Relaxed crystal structures

PdOsS3 (P63/mmc), relaxed in r2SCAN+rVV10:
{"group": "P6_3/mmc", "cell": {"a": 3.821, "c": 14.084}, "sites": [["Pd", "2a", 0, 0, 0], ["Os", "2c", "1/3", "2/3", 0.25], ["S", "2b", 0, 0, 0.25], ["S", "4f", "1/3", "2/3", 0.0815]]}

PdOsS3 (Pna21), relaxed in r2SCAN+rVV10:
{"group": "Pna2_1", "cell": {"a": 6.147, "b": 6.069, "c": 8.632}, "sites": [["Os", "4a", 0.0203, 0.0006, 0.106], ["Pd", "4a", 0.4586, 0.0039, 0.8869], ["S", "4a", 0.3803, 0.1452, 0.1471], ["S", "4a", 0.0862, 0.1323, 0.8406], ["S", "4a", 0.2408, 0.7013, 0.0012]]}

PdOsS3 (P2/m), relaxed in r2SCAN+rVV10:
{"group": "P2/m", "cell": {"a": 7.237, "b": 3.581, "c": 51.818, "beta": 91.74}, "sites": [["Os", "1a", 0, 0, 0], ["Os", "1e", 0.5, 0.5, 0], ["Os", "2m", 0.6203, 0, 0.0685], ["Os", "2n", 0.1202, 0.5, 0.0686], ["Os", "2m", 0.2401, 0, 0.1371], ["Os", "2n", 0.7402, 0.5, 0.1371], ["Os", "2m", 0.8621, 0, 0.2059], ["Os", "2n", 0.3618, 0.5, 0.2055], ["Os", "2n", 0.9745, 0.5, 0.2741], ["Pd", "2m", 0.4687, 0, 0.2729], ["Pd", "2m", 0.6968, 0, 0.3305], ["Pd", "2n", 0.182, 0.5, 0.3269], ["Pd", "2m", 0.9644, 0, 0.3867], ["Pd", "2n", 0.4641, 0.5, 0.3873], ["Pd", "2m", 0.2311, 0, 0.4435], ["Pd", "2n", 0.7306, 0.5, 0.4431], ["Pd", "1g", 0.5, 0, 0.5], ["Pd", "1f", 0, 0.5, 0.5], ["S", "2m", 0.3124, 0, 0.0119], ["S", "2n", 0.9634, 0.5, 0.0286], ["S", "2m", 0.9326, 0, 0.0804], ["S", "2m", 0.3079, 0, 0.0566], ["S", "2n", 0.5839, 0.5, 0.0971], ["S", "2n", 0.6568, 0.5, 0.0399], ["S", "2m", 0.5527, 0, 0.149], ["S", "2m", 0.9278, 0, 0.1251], ["S", "2n", 0.2027, 0.5, 0.1655], ["S", "2n", 0.277, 0.5, 0.1085], ["S", "2m", 0.1738, 0, 0.2176], ["S", "2m", 0.5495, 0, 0.1934], ["S", "2n", 0.8268, 0.5, 0.2351], ["S", "2n", 0.8963, 0.5, 0.1772], ["S", "2m", 0.7831, 0, 0.2878], ["S", "2m", 0.1547, 0, 0.2632], ["S", "2n", 0.5173, 0.5, 0.2442], ["S", "2m", 0.0052, 0, 0.3422], ["S", "2m", 0.3802, 0, 0.3167], ["S", "2m", 0.2765, 0, 0.3993], ["S", "2m", 0.6493, 0, 0.3747], ["S", "2m", 0.5444, 0, 0.4558], ["S", "2m", 0.9181, 0, 0.4308], ["S", "2m", 0.1868, 0, 0.4876]]}

OsS2 (Pnnm), relaxed in r2SCAN+rVV10:
{"group": "Pnnm", "cell": {"a": 4.542, "b": 5.641, "c": 3.61}, "sites": [["Os", "2a", 0, 0, 0], ["S", "4g", 0.2052, 0.3784, 0]]}

PdOsS3 (P-1), relaxed in r2SCAN+rVV10:
{"group": "P-1", "cell": {"a": 7.259, "b": 3.561, "c": 51.829, "alpha": 86.86, "beta": 90.49, "gamma": 90.28}, "sites": [["Os", "1a", 0, 0, 0], ["Os", "1e", 0.5, 0.5, 0], ["Os", "2i", 0.6078, 0.9439, 0.0687], ["Os", "2i", 0.1079, 0.444, 0.0687], ["Os", "2i", 0.2164, 0.8879, 0.1374], ["Os", "2i", 0.7163, 0.3878, 0.1373], ["Os", "2i", 0.8219, 0.8319, 0.2058], ["Os", "2i", 0.3229, 0.329, 0.2067], ["Pd", "2i", 0.9475, 0.2782, 0.2752], ["Os", "2i", 0.4463, 0.787, 0.2739], ["Pd", "2i", 0.7143, -0.0325, 0.3313], ["Pd", "2i", 0.2121, 0.5042, 0.3291], ["Pd", "2i", 0.98, 0.0325, 0.387], ["Pd", "2i", 0.4795, 0.5518, 0.387], ["Pd", "2i", 0.2398, 0.0286, 0.4434], ["Pd", "2i", 0.7392, 0.5354, 0.4433], ["Pd", "1f", 0.5, 0, 0.5], ["Pd", "1g", 0, 0.5, 0.5], ["S", "2i", 0.3098, 0.9894, 0.012], ["S", "2i", 0.9578, 0.4767, 0.0287], ["S", "2i", 0.9178, 0.9333, 0.0807], ["S", "2i", 0.298, 0.9546, 0.0567], ["S", "2i", 0.5654, 0.4206, 0.0974], ["S", "2i", 0.6502, 0.4673, 0.04], ["S", "2i", 0.5258, 0.8771, 0.1494], ["S", "2i", 0.9064, 0.8985, 0.1253], ["S", "2i", 0.1746, 0.3646, 0.1664], ["S", "2i", 0.2576, 0.4113, 0.1087], ["S", "2i", 0.1323, 0.8196, 0.2189], ["S", "2i", 0.5125, 0.8411, 0.1941], ["S", "2i", 0.7779, 0.3104, 0.2335], ["S", "2i", 0.8673, 0.3559, 0.1771], ["S", "2i", 0.7526, 0.7719, 0.2899], ["S", "2i", 0.141, 0.7861, 0.2657], ["S", "2i", 0.4802, 0.3039, 0.2467], ["S", "2i", 0.0261, -0.0111, 0.3428], ["S", "2i", 0.4075, 0.0151, 0.3167], ["S", "2i", 0.29, 0.0376, 0.3992], ["S", "2i", 0.6691, 0.0617, 0.3747], ["S", "2i", 0.5501, 0.0226, 0.4558], ["S", "2i", 0.9292, 0.0463, 0.431], ["S", "2i", 0.1894, 0.0117, 0.4876]]}

PdOsS3 (P-1), relaxed in r2SCAN+rVV10:
{"group": "P-1", "cell": {"a": 5.609, "b": 5.674, "c": 40.821, "alpha": 82.06, "beta": 89.92, "gamma": 89.82}, "sites": [["Os", "1a", 0, 0, 0], ["Os", "1e", 0.5, 0.5, 0], ["Os", "2i", 0.4997, 0.931, 0.0695], ["Os", "2i", -0.0004, 0.431, 0.0695], ["Os", "2i", -0.0004, 0.8622, 0.1391], ["Os", "2i", 0.4987, 0.3619, 0.139], ["Os", "2i", 0.5001, 0.7927, 0.2093], ["Os", "2i", -0.0027, 0.2937, 0.2086], ["Os", "2i", -0.0009, 0.7216, 0.2767], ["Pd", "2i", 0.491, 0.2125, 0.2782], ["Pd", "2i", 0.0022, 0.3368, 0.3331], ["Pd", "2i", 0.5127, -0.1581, 0.3333], ["Pd", "2i", 0.5022, 0.4091, 0.3878], ["Pd", "2i", -0.0022, -0.0922, 0.3875], ["Pd", "2i", 0.0019, 0.458, 0.4437], ["Pd", "2i", 0.4997, -0.0421, 0.4437], ["Pd", "1b", 0, 0, 0.5], ["Pd", "1h", 0.5, 0.5, 0.5], ["S", "2i", 0.885, 0.3682, 0.016], ["S", "2i", 0.6151, 0.8681, 0.016], ["S", "2i", 0.3847, 0.331, 0.0535], ["S", "2i", 0.1149, 0.8309, 0.0535], ["S", "2i", 0.6144, 0.5309, 0.0855], ["S", "2i", 0.8845, 0.0313, 0.0855], ["S", "2i", 0.1141, 0.4939, 0.1229], ["S", "2i", 0.3843, -0.006, 0.1231], ["S", "2i", 0.8834, 0.2288, 0.1551], ["S", "2i", 0.6155, 0.7306, 0.1549], ["S", "2i", 0.3838, 0.1951, 0.1927], ["S", "2i", 0.115, 0.6938, 0.1923], ["S", "2i", 0.6167, 0.4025, 0.2232], ["S", "2i", 0.882, -0.1057, 0.2263], ["S", "2i", 0.1057, 0.3595, 0.2612], ["S", "2i", 0.3691, -0.1535, 0.2617], ["S", "2i", 0.842, 0.036, 0.3036], ["S", "2i", 0.6675, 0.5403, 0.305], ["S", "2i", 0.3196, 0.1232, 0.361], ["S", "2i", 0.1857, 0.6267, 0.3595], ["S", "2i", 0.806, 0.1839, 0.4159], ["S", "2i", 0.6953, 0.6842, 0.4157], ["S", "2i", 0.302, 0.2288, 0.472], ["S", "2i", 0.1986, 0.7294, 0.4718]]}

PdOsS3 (P21/c), relaxed in r2SCAN+rVV10:
{"group": "P2_1/n", "cell": {"a": 6.091, "b": 6.18, "c": 8.6, "beta": 90.59}, "sites": [["Os", "4e", 0.2504, 0.0351, 0.1109], ["Pd", "4e", 0.2554, 0.4752, 0.8904], ["S", "4e", 0.3763, 0.3967, 0.159], ["S", "4e", 0.3977, 0.1056, 0.8555], ["S", "4e", 0.9546, 0.239, 0.0017]]}

PdOsS3 (P-1), relaxed in r2SCAN+rVV10:
{"group": "P-1", "cell": {"a": 7.243, "b": 3.566, "c": 52.306, "alpha": 89.99, "beta": 88.27, "gamma": 89.88}, "sites": [["Os", "2i", 0.2948, 0.0002, 0.034], ["Os", "2i", 0.7948, 0.5002, 0.034], ["Os", "2i", 0.8842, 0.0007, 0.102], ["Os", "2i", 0.3842, 0.5006, 0.102], ["Os", "2i", 0.4738, 0.0014, 0.17], ["Os", "2i", 0.9745, 0.4997, 0.1698], ["Os", "2i", 0.0596, -0.0024, 0.2373], ["Os", "2i", 0.5703, 0.5024, 0.238], ["Pd", "2i", 0.2223, 0.3656, 0.2973], ["Pd", "2i", 0.6448, 0.9476, 0.3024], ["Pd", "2i", 0.3886, 0.4687, 0.3609], ["Pd", "2i", 0.8897, -0.0252, 0.3547], ["Pd", "2i", 0.6372, 0.4894, 0.4157], ["Pd", "2i", 0.1354, -0.0065, 0.4169], ["Pd", "2i", 0.8775, 0.4976, 0.472], ["Pd", "2i", 0.377, -0.0016, 0.4715], ["S", "2i", 0.6015, 0.0006, 0.0459], ["S", "2i", 0.988, -0.0002, 0.0221], ["S", "2i", 0.245, 0.5003, 0.0624], ["S", "2i", 0.3446, 0.5001, 0.0056], ["S", "2i", 0.191, 0.001, 0.1139], ["S", "2i", 0.5775, 0.0003, 0.0901], ["S", "2i", 0.8343, 0.5009, 0.1304], ["S", "2i", 0.9341, 0.5006, 0.0736], ["S", "2i", 0.7803, 0.0007, 0.1816], ["S", "2i", 0.1674, -0.0001, 0.1582], ["S", "2i", 0.4248, 0.5028, 0.199], ["S", "2i", 0.5224, 0.5012, 0.1417], ["S", "2i", 0.3636, 0.0325, 0.2545], ["S", "2i", 0.7555, -0.0009, 0.2257], ["S", "2i", 0.0121, 0.4887, 0.2661], ["S", "2i", 0.1127, 0.4978, 0.2095], ["S", "2i", 0.7249, 0.4641, 0.276], ["S", "2i", 0.482, 0.4374, 0.3201], ["S", "2i", 0.0853, 0.4722, 0.3406], ["S", "2i", 0.7048, 0.4755, 0.3715], ["S", "2i", 0.9419, 0.4935, 0.4284], ["S", "2i", 0.3262, 0.4924, 0.4045], ["S", "2i", 0.1854, 0.499, 0.4842], ["S", "2i", 0.5706, 0.4977, 0.4593]]}

PdOsS3 (Pca21), relaxed in r2SCAN+rVV10:
{"group": "Pca2_1", "cell": {"a": 5.639, "b": 38.915, "c": 5.639}, "sites": [["Pd", "4a", -0.0016, 0.1726, 0], ["Pd", "4a", 0.1632, 0.9647, 0.264], ["Pd", "4a", 0.205, 0.9027, 0.9351], ["Pd", "4a", 0.2318, 0.0612, 0.4024], ["Os", "4a", 0, 0.4639, 0.9681], ["Os", "4a", -0.0001, 0.6083, 0.9681], ["Os", "4a", 0.0009, 0.7532, 0.9733], ["Os", "4a", 0.0005, 0.3195, 0.9686], ["S", "4a", 0.0448, 0.0223, 0.1485], ["S", "4a", 0.0749, 0.1042, 0.1276], ["S", "4a", 0.1039, 0.1893, 0.3913], ["S", "4a", 0.1019, 0.8452, 0.1029], ["S", "4a", 0.1134, 0.2634, 0.0852], ["S", "4a", 0.1157, 0.625, 0.3522], ["S", "4a", 0.1143, 0.6969, 0.0831], ["S", "4a", 0.1164, 0.3363, 0.352], ["S", "4a", 0.116, 0.4084, 0.0841], ["S", "4a", 0.1159, 0.4806, 0.3522], ["S", "4a", 0.1159, 0.5528, 0.084], ["S", "4a", 0.118, 0.7674, 0.3542]]}
